Relaxed surfaces of GeC (P63mc)

Miller indices refer to the conventional cell with roughly a = 3.2 Å, c = 5.3 Å. A slab's termination, or an adsorbate's site, needn't be the most stable one. Unless it was free, the lattice is the bulk crystal's, which may come from another functional.

A (10-10) slab (12 C and 12 Ge atoms), relaxed in r2SCAN+rVV10:
24
Lattice="3.2142 0 0 0 5.2919 0 0 0 28.746" pbc="T T F"
C 1.607 1.909 7.083
Ge 1.607 0.103 7.154
Ge 0 2.611 7.808
C 0 4.576 7.841
C 0 1.995 9.739
Ge 0 0.025 9.752
Ge 1.607 2.643 10.656
C 1.607 4.629 10.654
Ge 1.607 0.011 12.518
C 1.607 1.991 12.524
Ge 0 2.653 13.447
C 0 4.636 13.439
Ge 0 0.007 15.299
C 0 1.99 15.307
Ge 1.607 2.657 16.228
C 1.607 4.637 16.222
C 1.607 1.984 18.092
Ge 1.607 5.289 18.09
Ge 0 2.671 18.994
C 0 4.641 19.007
C 0 1.93 20.905
Ge 0 5.257 20.938
Ge 1.607 2.749 21.592
C 1.607 4.555 21.663

A (21-30) slab (20 C and 20 Ge atoms), relaxed in r2SCAN+rVV10:
40
Lattice="5.2919 0 0 0 8.5041 0 0 0 24.0704" pbc="T T F"
Ge 2.605 8.476 7.116
Ge 0.073 4.324 7.306
C 4.525 0.253 7.517
C 1.928 4.185 7.709
C 4.383 1.515 7.94
Ge 2.549 2.426 7.928
C 2.017 7.352 8.674
Ge 0.051 7.387 8.759
Ge 2.697 5.474 8.928
C 4.678 5.545 8.895
Ge 0.008 1.747 9.802
C 1.991 1.817 9.765
Ge 2.68 0.01 10.179
C 4.658 8.47 10.263
Ge 0.043 4.896 10.683
C 2.025 4.895 10.728
Ge 2.652 3.068 11.15
C 4.642 3.06 11.102
C 2.009 7.921 11.912
Ge 0.038 7.871 11.952
Ge 2.684 6.1 12.119
C 4.655 6.05 12.159
Ge 0.006 2.399 12.921
C 1.996 2.406 12.968
C 4.671 0.572 13.342
Ge 2.689 0.571 13.387
C 2.012 5.501 13.807
Ge 0.034 5.457 13.891
C 4.637 3.649 14.306
Ge 2.654 3.72 14.268
Ge 0.051 8.497 15.142
C 2.032 8.426 15.176
Ge 2.697 6.584 15.311
C 4.663 6.619 15.397
Ge 5.195 3.041 16.143
C 1.737 3.952 16.13
C 4.574 1.282 16.361
C 1.879 5.214 16.554
Ge 2.719 1.143 16.765
Ge 5.251 5.495 16.955

A (11-20) slab (14 C and 14 Ge atoms), relaxed in r2SCAN+rVV10:
28
Lattice="5.2919 0 0 0 5.5672 0 0 0 23.5427" pbc="T T F"
C 4.554 1.883 6.996
C 1.908 3.684 6.996
Ge 2.735 2.004 7.127
Ge 0.089 3.563 7.127
C 1.963 0.909 8.539
Ge 5.286 0.922 8.514
Ge 2.64 4.645 8.514
C 4.609 4.658 8.539
C 4.636 1.848 10.16
Ge 2.656 1.862 10.168
Ge 0.01 3.706 10.168
C 1.99 3.719 10.16
Ge 0.002 0.931 11.771
C 1.985 0.924 11.771
Ge 2.648 4.636 11.771
C 4.631 4.643 11.771
C 4.636 1.848 13.383
Ge 2.656 1.862 13.375
Ge 0.01 3.706 13.375
C 1.99 3.719 13.383
C 1.963 0.909 15.003
Ge 5.286 0.922 15.029
Ge 2.64 4.645 15.029
C 4.609 4.658 15.003
Ge 2.735 2.004 16.416
Ge 0.089 3.563 16.416
C 4.554 1.883 16.546
C 1.908 3.684 16.546

A (10-10) slab (16 C and 16 Ge atoms), relaxed in r2SCAN+rVV10 with the first 8 atoms held:
32
Lattice="3.2142 0 0 0 5.2919 0 0 0 34.3132" pbc="T T F"
Ge 0 0.001 15.301
C 0 1.984 15.301
Ge 1.607 2.647 16.229
C 1.607 4.629 16.229
Ge 1.607 0.001 18.084
C 1.607 1.984 18.084
Ge 0 2.647 19.012
C 0 4.629 19.012
C 1.607 1.901 7.083
Ge 1.607 0.095 7.154
Ge 0 2.603 7.808
C 0 4.568 7.841
C 0 1.988 9.738
Ge 0 0.018 9.752
Ge 1.607 2.636 10.655
C 1.607 4.622 10.656
Ge 1.607 0.005 12.519
C 1.607 1.984 12.521
Ge 0 2.645 13.445
C 0 4.628 13.442
C 0 1.982 20.871
Ge 0 5.291 20.868
Ge 1.607 2.651 21.794
C 1.607 4.63 21.792
C 1.607 1.976 23.658
Ge 1.607 5.282 23.658
Ge 0 2.664 24.561
C 0 4.634 24.575
C 0 1.923 26.473
Ge 0 5.249 26.506
Ge 1.607 2.741 27.159
C 1.607 4.547 27.23
